Relaxed structures: Pm-3m LaMg(100) on Pca21 HfO2(100)

8 cells of LaMg(100) on 5 of HfO2(100), with [01-1] along [02-1]; the film is strained by +0.5% and +0.0% in the plane and −0.4% along its normal. The learned potential PET-MAD placed the film on the substrate, for up to three pairs of terminations. DFT then relaxed up to 6 Å on each side of the interface, with the rest of the substrate held and the rest of the film rigid, and the same atoms of each slab alone.

The interface (70 Hf, 24 La, 24 Mg and 140 O atoms), relaxed in r2SCAN+rVV10:
258
Lattice="-10.0294 5.0371 0 -5.0147 -10.0742 0 0 0 43.2" pbc="T T F"
O -10.015 -6.257 6.702
O -5 -6.257 6.702
O -10.015 -1.22 6.702
O -5 -1.22 6.702
O -10.015 3.817 6.702
O -12.581 -3.911 6.888
O -7.566 -3.911 6.888
O -2.552 -3.91 6.888
O -7.566 1.127 6.888
O -2.552 1.127 6.888
Hf -8.826 -7.54 7.636
Hf -3.812 -7.54 7.636
Hf -8.827 -2.503 7.636
Hf -3.812 -2.503 7.636
Hf -8.826 2.534 7.636
Hf -11.252 -5.086 7.818
Hf -6.237 -5.086 7.818
Hf -11.252 -0.048 7.818
Hf -6.237 -0.048 7.818
Hf -1.223 -0.048 7.818
O -7.309 -6.64 8.504
O -12.324 -1.603 8.504
O -7.309 -1.603 8.504
O -2.295 -1.603 8.504
O -7.309 3.434 8.504
O -4.932 -8.789 8.753
O -9.947 -3.752 8.753
O -4.932 -3.752 8.753
O -9.947 1.286 8.753
O -4.932 1.286 8.753
O -9.92 -6.281 9.292
O -4.905 -6.281 9.292
O -9.92 -1.244 9.292
O -4.905 -1.244 9.292
O -9.92 3.794 9.292
O -12.306 -4.193 9.63
O -7.291 -4.193 9.63
O -2.277 -4.193 9.63
O -7.291 0.844 9.63
O -2.277 0.844 9.63
Hf -6.211 -7.557 10.227
Hf -11.226 -2.52 10.227
Hf -6.211 -2.52 10.227
Hf -11.226 2.518 10.227
Hf -6.211 2.518 10.227
Hf -13.865 -5.066 10.552
Hf -8.851 -5.066 10.552
Hf -3.836 -5.066 10.552
Hf -8.851 -0.028 10.552
Hf -3.836 -0.028 10.552
O -7.85 -6.805 11.123
O -12.864 -1.767 11.123
O -7.85 -1.768 11.123
O -2.835 -1.768 11.123
O -7.85 3.27 11.123
O -5.198 -8.815 11.544
O -10.213 -3.777 11.544
O -5.198 -3.778 11.544
O -10.213 1.26 11.544
O -5.198 1.26 11.544
O -10.221 -6.302 11.851
O -5.206 -6.302 11.851
O -10.221 -1.265 11.851
O -5.206 -1.265 11.851
O -10.221 3.772 11.851
O -12.898 -4.343 12.338
O -7.884 -4.343 12.338
O -2.869 -4.343 12.338
O -7.884 0.694 12.338
O -2.869 0.694 12.338
Hf -8.864 -7.553 12.857
Hf -3.85 -7.553 12.857
Hf -8.864 -2.516 12.857
Hf -3.85 -2.516 12.857
Hf -8.864 2.522 12.857
Hf -11.195 -5.034 13.198
Hf -6.18 -5.034 13.198
Hf -11.194 0.003 13.198
Hf -6.18 0.003 13.198
Hf -1.165 0.003 13.198
O -7.16 -6.862 13.716
O -12.175 -1.825 13.716
O -7.16 -1.825 13.716
O -2.146 -1.825 13.716
O -7.16 3.213 13.716
O -4.812 -8.813 14.253
O -9.826 -3.776 14.253
O -4.812 -3.776 14.253
O -9.826 1.261 14.253
O -4.812 1.261 14.253
O -9.826 -6.295 14.412
O -4.812 -6.295 14.412
O -9.826 -1.258 14.412
O -4.812 -1.258 14.412
O -9.826 3.779 14.412
O -12.175 -4.343 14.95
O -7.16 -4.343 14.95
O -12.175 0.694 14.95
O -7.16 0.694 14.95
O -2.146 0.694 14.95
Hf -6.18 -7.553 15.468
Hf -11.194 -2.516 15.468
Hf -6.18 -2.515 15.468
Hf -11.194 2.522 15.468
Hf -6.18 2.521 15.468
Hf -13.879 -5.034 15.809
Hf -8.864 -5.034 15.809
Hf -3.85 -5.034 15.809
Hf -8.864 0.003 15.809
Hf -3.85 0.003 15.809
O -7.884 -6.862 16.327
O -12.898 -1.825 16.327
O -7.884 -1.824 16.327
O -2.869 -1.825 16.327
O -7.884 3.213 16.327
O -5.218 -8.813 16.864
O -10.233 -3.776 16.864
O -5.218 -3.776 16.864
O -10.233 1.261 16.864
O -5.218 1.261 16.864
O -10.233 -6.295 17.023
O -5.218 -6.295 17.023
O -10.232 -1.258 17.023
O -5.218 -1.258 17.023
O -10.232 3.779 17.023
O -12.898 -4.343 17.561
O -7.884 -4.343 17.561
O -2.869 -4.343 17.561
O -7.884 0.694 17.561
O -2.869 0.694 17.561
Hf -8.864 -7.553 18.079
Hf -3.85 -7.553 18.079
Hf -8.864 -2.516 18.079
Hf -3.85 -2.516 18.079
Hf -8.864 2.522 18.079
Hf -11.195 -5.034 18.42
Hf -6.18 -5.034 18.42
Hf -11.194 0.003 18.42
Hf -6.18 0.003 18.42
Hf -1.165 0.003 18.42
O -7.16 -6.862 18.938
O -12.175 -1.825 18.938
O -7.16 -1.825 18.938
O -2.146 -1.825 18.938
O -7.16 3.213 18.938
O -9.846 -3.774 19.446
O -9.834 1.259 19.447
O -4.824 1.257 19.437
O -4.811 -8.822 19.45
O -4.814 -3.78 19.461
O -4.813 -1.262 19.649
O -9.836 -6.286 19.676
O -4.803 -6.295 19.664
O -9.82 -1.25 19.672
O -9.816 3.78 19.687
O -12.205 -4.343 20.209
O -7.177 -4.321 20.164
O -2.162 -4.34 20.173
O -7.189 0.724 20.198
O -2.157 0.708 20.165
Hf -6.174 -7.57 20.676
Hf -11.211 -2.523 20.692
Hf -6.176 -2.525 20.706
Hf -11.187 2.492 20.708
Hf -6.189 2.52 20.708
Hf -3.84 -0.021 21.014
Hf -13.859 -5.073 21.075
Hf -8.832 -5.041 21.052
Hf -3.847 -5.022 21.052
Hf -8.845 -0.006 21.062
O -7.862 -6.858 21.531
O -7.825 -1.777 21.614
O -2.809 -1.77 21.587
O -12.862 -1.763 21.655
O -7.808 3.249 21.691
O -5.188 -8.843 22.024
O -10.231 -3.815 21.996
O -5.206 -3.783 22.047
O -10.193 1.223 22.026
O -5.207 1.219 21.977
O -5.278 -6.292 22.301
O -10.242 -1.328 22.262
O -5.2 -1.265 22.284
O -10.191 3.714 22.319
O -10.198 -6.323 22.362
O -7.831 -4.292 22.813
O -2.85 -4.245 22.794
O -2.847 0.719 22.825
O -12.922 -4.257 22.991
O -7.947 0.615 23.018
Hf -8.861 -7.663 23.242
Hf -8.869 -2.546 23.313
Hf -3.879 -2.51 23.333
Hf -3.992 -7.522 23.382
Hf -11.279 -0.152 23.529
Hf -8.904 2.447 23.486
Hf -11.223 -5.066 23.591
Hf -1.137 -0.109 23.577
Hf -6.174 -5.066 23.689
Hf -6.155 -0.064 23.692
O -7.54 -6.59 24.292
O -2.391 -1.562 24.325
O -12.602 -1.458 24.417
O -7.314 3.45 24.388
O -9.912 -3.877 24.539
O -7.419 -1.746 24.504
O -5.074 1.47 24.538
O -10.317 1.222 24.638
O -5.125 -8.777 24.666
O -4.868 -3.824 24.664
La -13.622 -5.126 26.045
La -8.838 -0.164 26.014
La -6.71 -7.507 26.221
La -3.766 -5.55 26.273
La -5.686 -2.257 26.321
La -1.242 -2.186 26.268
La -6.311 2.081 26.385
La -9.238 -3.838 26.669
Mg -3.764 0.163 28.491
Mg -6.392 -4.951 28.577
Mg -11.558 -2.297 28.619
Mg -9.931 -6.278 28.714
Mg -2.603 -3.745 28.744
Mg -8.853 2.488 28.667
Mg -4.986 -8.686 28.815
Mg -7.597 -1.123 28.888
La -7.612 -7.444 30.63
La -12.503 -5.016 30.552
La -8.864 -3.668 30.646
La -5.014 -2.441 30.583
La -1.313 -1.15 30.593
La -10.174 0.106 30.62
La -6.288 1.33 30.65
La -3.927 -6.181 30.667
Mg -5.084 -8.723 32.56
Mg -10.099 -6.205 32.56
Mg -6.337 -4.946 32.56
Mg -2.576 -3.686 32.56
Mg -11.352 -2.427 32.56
Mg -7.591 -1.168 32.56
Mg -3.83 0.092 32.56
Mg -8.845 2.61 32.56
La -7.597 -7.472 34.53
La -3.836 -6.213 34.53
La -12.612 -4.954 34.53
La -8.851 -3.694 34.53
La -5.09 -2.435 34.53
La -1.329 -1.176 34.53
La -10.105 0.083 34.53
La -6.344 1.343 34.53
Mg -5.088 -8.731 36.497
Mg -10.103 -6.213 36.497
Mg -6.342 -4.953 36.497
Mg -2.58 -3.694 36.497
Mg -11.356 -2.435 36.497
Mg -7.595 -1.176 36.497
Mg -3.834 0.084 36.497
Mg -8.849 2.602 36.497

The strained slab of Pm-3m LaMg(100) alone (24 La and 24 Mg atoms), relaxed in r2SCAN+rVV10:
48
Lattice="-10.0294 5.0371 0 -5.0147 -10.0742 0 0 0 23.04" pbc="T T F"
La -7.586 -7.404 6.699
La -3.825 -6.145 6.699
La -12.601 -4.886 6.699
La -8.84 -3.627 6.699
La -5.079 -2.367 6.699
La -1.318 -1.108 6.699
La -10.093 0.151 6.699
La -6.332 1.411 6.699
Mg -5.079 -8.664 8.535
Mg -10.094 -6.146 8.535
Mg -6.333 -4.886 8.535
Mg -2.572 -3.627 8.535
Mg -11.347 -2.368 8.535
Mg -7.586 -1.109 8.535
Mg -3.825 0.151 8.535
Mg -8.84 2.669 8.535
La -7.585 -7.405 10.443
La -3.824 -6.146 10.443
La -12.6 -4.887 10.443
La -8.839 -3.628 10.443
La -5.078 -2.368 10.443
La -1.317 -1.109 10.443
La -10.093 0.15 10.443
La -6.332 1.41 10.443
Mg -5.078 -8.663 12.416
Mg -10.093 -6.145 12.416
Mg -6.332 -4.886 12.416
Mg -2.571 -3.626 12.416
Mg -11.347 -2.367 12.416
Mg -7.586 -1.108 12.416
Mg -3.825 0.152 12.416
Mg -8.839 2.67 12.416
La -7.592 -7.412 14.386
La -3.831 -6.153 14.386
La -12.607 -4.894 14.386
La -8.846 -3.634 14.386
La -5.085 -2.375 14.386
La -1.324 -1.116 14.386
La -10.099 0.143 14.386
La -6.338 1.403 14.386
Mg -5.082 -8.671 16.353
Mg -10.097 -6.153 16.353
Mg -6.336 -4.893 16.353
Mg -2.575 -3.634 16.353
Mg -11.351 -2.375 16.353
Mg -7.59 -1.116 16.353
Mg -3.829 0.144 16.353
Mg -8.843 2.662 16.353

The interface (70 Hf, 24 La, 24 Mg and 140 O atoms), relaxed in r2SCAN+rVV10:
258
Lattice="-10.0294 5.0371 0 -5.0147 -10.0742 0 0 0 43.2" pbc="T T F"
O -10.015 -6.257 7.349
O -5 -6.257 7.349
O -10.015 -1.22 7.349
O -5 -1.22 7.349
O -10.015 3.817 7.349
O -12.581 -3.911 7.535
O -7.566 -3.911 7.535
O -2.552 -3.91 7.535
O -7.566 1.127 7.535
O -2.552 1.127 7.535
Hf -8.826 -7.54 8.283
Hf -3.812 -7.54 8.283
Hf -8.827 -2.503 8.283
Hf -3.812 -2.503 8.283
Hf -8.826 2.534 8.283
Hf -11.252 -5.086 8.465
Hf -6.237 -5.086 8.465
Hf -11.252 -0.048 8.465
Hf -6.237 -0.048 8.465
Hf -1.223 -0.048 8.465
O -7.309 -6.64 9.152
O -12.324 -1.603 9.152
O -7.309 -1.603 9.152
O -2.295 -1.603 9.152
O -7.309 3.434 9.152
O -4.932 -8.789 9.4
O -9.947 -3.752 9.4
O -4.932 -3.752 9.4
O -9.947 1.286 9.4
O -4.932 1.286 9.4
O -9.92 -6.281 9.939
O -4.905 -6.281 9.939
O -9.92 -1.244 9.939
O -4.905 -1.244 9.939
O -9.92 3.794 9.939
O -12.306 -4.193 10.277
O -7.291 -4.193 10.277
O -2.277 -4.193 10.277
O -7.291 0.844 10.277
O -2.277 0.844 10.277
Hf -6.211 -7.557 10.874
Hf -11.226 -2.52 10.874
Hf -6.211 -2.52 10.874
Hf -11.226 2.518 10.874
Hf -6.211 2.518 10.874
Hf -13.865 -5.066 11.199
Hf -8.851 -5.066 11.199
Hf -3.836 -5.066 11.199
Hf -8.851 -0.028 11.199
Hf -3.836 -0.028 11.199
O -7.85 -6.805 11.77
O -12.864 -1.767 11.77
O -7.85 -1.768 11.77
O -2.835 -1.768 11.77
O -7.85 3.27 11.77
O -5.198 -8.815 12.191
O -10.213 -3.777 12.191
O -5.198 -3.778 12.191
O -10.213 1.26 12.191
O -5.198 1.26 12.191
O -10.221 -6.302 12.498
O -5.206 -6.302 12.498
O -10.221 -1.265 12.498
O -5.206 -1.265 12.498
O -10.221 3.772 12.498
O -12.898 -4.343 12.985
O -7.884 -4.343 12.985
O -2.869 -4.343 12.985
O -7.884 0.694 12.985
O -2.869 0.694 12.985
Hf -8.864 -7.553 13.504
Hf -3.85 -7.553 13.504
Hf -8.864 -2.516 13.504
Hf -3.85 -2.516 13.504
Hf -8.864 2.522 13.504
Hf -11.195 -5.034 13.845
Hf -6.18 -5.034 13.845
Hf -11.194 0.003 13.845
Hf -6.18 0.003 13.845
Hf -1.165 0.003 13.845
O -7.16 -6.862 14.363
O -12.175 -1.825 14.363
O -7.16 -1.825 14.363
O -2.146 -1.825 14.363
O -7.16 3.213 14.363
O -4.812 -8.813 14.9
O -9.826 -3.776 14.9
O -4.812 -3.776 14.9
O -9.826 1.261 14.9
O -4.812 1.261 14.9
O -9.826 -6.295 15.059
O -4.812 -6.295 15.059
O -9.826 -1.258 15.059
O -4.812 -1.258 15.059
O -9.826 3.779 15.059
O -12.175 -4.343 15.597
O -7.16 -4.343 15.597
O -12.175 0.694 15.597
O -7.16 0.694 15.597
O -2.146 0.694 15.597
Hf -6.18 -7.553 16.115
Hf -11.194 -2.516 16.115
Hf -6.18 -2.515 16.115
Hf -11.194 2.522 16.115
Hf -6.18 2.521 16.115
Hf -13.879 -5.034 16.456
Hf -8.864 -5.034 16.456
Hf -3.85 -5.034 16.456
Hf -8.864 0.003 16.456
Hf -3.85 0.003 16.456
O -7.884 -6.862 16.974
O -12.898 -1.825 16.974
O -7.884 -1.824 16.974
O -2.869 -1.825 16.974
O -7.884 3.213 16.974
O -5.218 -8.813 17.512
O -10.233 -3.776 17.512
O -5.218 -3.776 17.512
O -10.233 1.261 17.512
O -5.218 1.261 17.512
O -10.233 -6.295 17.671
O -5.218 -6.295 17.671
O -10.232 -1.258 17.671
O -5.218 -1.258 17.671
O -10.232 3.779 17.671
O -12.898 -4.343 18.208
O -7.884 -4.343 18.208
O -2.869 -4.343 18.208
O -7.884 0.694 18.208
O -2.869 0.694 18.208
Hf -8.864 -7.553 18.726
Hf -3.85 -7.553 18.726
Hf -8.864 -2.516 18.726
Hf -3.85 -2.516 18.726
Hf -8.864 2.522 18.726
Hf -11.195 -5.034 19.067
Hf -6.18 -5.034 19.067
Hf -11.194 0.003 19.067
Hf -6.18 0.003 19.067
Hf -1.165 0.003 19.067
O -7.16 -6.862 19.585
O -12.175 -1.825 19.585
O -7.16 -1.825 19.585
O -2.146 -1.825 19.585
O -7.16 3.213 19.585
O -4.819 -8.814 20.094
O -9.832 -3.781 20.088
O -4.815 -3.783 20.081
O -9.832 1.259 20.097
O -4.814 1.254 20.097
O -9.839 -6.297 20.33
O -4.814 -6.293 20.329
O -9.832 -1.254 20.34
O -4.815 -1.256 20.326
O -9.836 3.791 20.324
O -12.187 -4.323 20.829
O -7.179 -4.317 20.818
O -2.169 -4.312 20.821
O -7.175 0.714 20.817
O -2.163 0.706 20.828
Hf -6.175 -7.575 21.348
Hf -6.153 -2.532 21.347
Hf -11.197 -2.526 21.356
Hf -11.205 2.525 21.351
Hf -6.216 2.513 21.369
Hf -13.832 -5.073 21.721
Hf -8.846 -5.059 21.671
Hf -3.846 -5.02 21.683
Hf -8.85 0.023 21.694
Hf -3.846 0 21.696
O -2.854 -1.8 22.226
O -7.782 -1.745 22.232
O -7.897 3.193 22.216
O -7.831 -6.806 22.253
O -12.81 -1.717 22.271
O -10.163 -3.782 22.649
O -5.181 -3.786 22.643
O -5.156 -8.825 22.666
O -10.235 1.238 22.663
O -5.2 1.255 22.667
O -10.232 -6.264 23.032
O -5.204 -6.312 22.99
O -10.148 -1.27 23.016
O -10.22 3.757 23.015
O -5.194 -1.251 23.059
O -2.84 0.797 23.449
O -12.807 -4.254 23.481
O -7.834 -4.3 23.486
O -2.886 -4.3 23.522
O -7.852 0.761 23.494
Hf -8.767 -2.551 23.918
Hf -8.914 -7.599 23.973
Hf -3.83 -7.549 24.019
Hf -3.848 -2.534 24.031
Hf -8.974 2.389 24.057
Hf -1.181 0.02 24.231
Hf -6.234 -5.187 24.326
Hf -11.119 -4.919 24.345
Hf -11.307 -0.125 24.256
Hf -6.216 -0.025 24.357
O -7.503 3.583 24.842
O -12.22 -1.815 24.94
O -2.341 -1.539 24.861
O -7.419 -6.731 25.032
O -7.508 -1.537 25.099
O -4.875 -8.84 25.244
O -5.135 -3.704 25.2
O -9.995 -3.448 25.238
O -10.056 1.104 25.254
O -5.071 1.389 25.27
Mg -13.651 -5.264 26.148
Mg -6.463 2.63 26.24
Mg -6.033 -2.371 26.431
Mg -4.254 -4.93 26.586
Mg -8.477 -6.187 26.713
Mg -1.94 -1.208 26.785
Mg -9.052 -3.429 26.972
Mg -11.124 1.089 26.977
La -5.721 -7.914 27.329
La -12.043 -2.112 27.341
La -8.205 -0.247 27.636
La -4.597 0.55 27.669
La -11.022 -5.503 28.698
La -9.481 3.328 28.866
La -6.889 -4.344 29.026
La -3.387 -3.012 29.065
Mg -8.347 -7.147 30.008
Mg -4.237 -5.981 30.02
Mg -9.586 -2.682 30.044
Mg -10.716 0.387 30.035
Mg -2.069 -0.14 30.115
Mg -13.519 -3.937 30.195
Mg -6.03 -1.4 30.193
Mg -6.867 1.744 30.211
La -5.799 -8.043 32.233
La -10.814 -5.524 32.233
La -7.053 -4.265 32.233
La -3.292 -3.006 32.233
La -12.068 -1.746 32.233
La -8.307 -0.487 32.233
La -4.545 0.772 32.233
La -9.56 3.291 32.233
Mg -8.302 -6.784 34.191
Mg -4.541 -5.525 34.191
Mg -13.317 -4.266 34.191
Mg -9.556 -3.006 34.191
Mg -5.795 -1.747 34.191
Mg -2.034 -0.488 34.191
Mg -10.809 0.772 34.191
Mg -7.048 2.031 34.191
La -5.796 -8.047 36.026
La -10.811 -5.528 36.026
La -7.05 -4.269 36.026
La -3.289 -3.01 36.026
La -12.065 -1.75 36.026
La -8.304 -0.491 36.026
La -4.543 0.768 36.026
La -9.557 3.287 36.026

The strained slab of Pm-3m LaMg(100) alone (24 La and 24 Mg atoms), relaxed in r2SCAN+rVV10:
48
Lattice="-10.0294 5.0371 0 -5.0147 -10.0742 0 0 0 23.04" pbc="T T F"
Mg -8.286 -6.699 6.577
Mg -4.659 -5.487 6.578
Mg -13.411 -4.296 6.579
Mg -9.515 -2.993 6.578
Mg -5.889 -1.776 6.579
Mg -1.993 -0.474 6.578
Mg -10.791 0.859 6.577
Mg -7.166 2.07 6.579
La -5.835 -8.015 8.644
La -10.848 -5.497 8.621
La -3.326 -2.98 8.62
La -12.102 -1.718 8.595
La -8.342 -0.46 8.644
La -4.58 0.8 8.595
La -7.088 -4.239 8.67
La -9.595 3.317 8.671
Mg -8.357 -6.773 10.61
Mg -4.558 -5.501 10.609
Mg -13.34 -4.221 10.608
Mg -9.617 -2.976 10.609
Mg -5.818 -1.703 10.608
Mg -2.095 -0.457 10.609
Mg -10.864 0.783 10.61
Mg -7.065 2.054 10.609
La -5.834 -8.016 12.573
La -10.849 -5.497 12.573
La -7.088 -4.238 12.573
La -3.327 -2.979 12.573
La -12.102 -1.72 12.573
La -8.341 -0.46 12.573
La -4.58 0.799 12.573
La -9.595 3.317 12.573
Mg -8.337 -6.757 14.531
Mg -4.576 -5.498 14.531
Mg -13.351 -4.239 14.531
Mg -9.59 -2.979 14.531
Mg -5.829 -1.72 14.531
Mg -2.068 -0.461 14.531
Mg -10.844 0.798 14.531
Mg -7.083 2.058 14.531
La -5.831 -8.02 16.366
La -10.846 -5.501 16.366
La -7.085 -4.242 16.366
La -3.324 -2.983 16.366
La -12.1 -1.723 16.366
La -8.338 -0.464 16.366
La -4.578 0.795 16.366
La -9.592 3.314 16.366
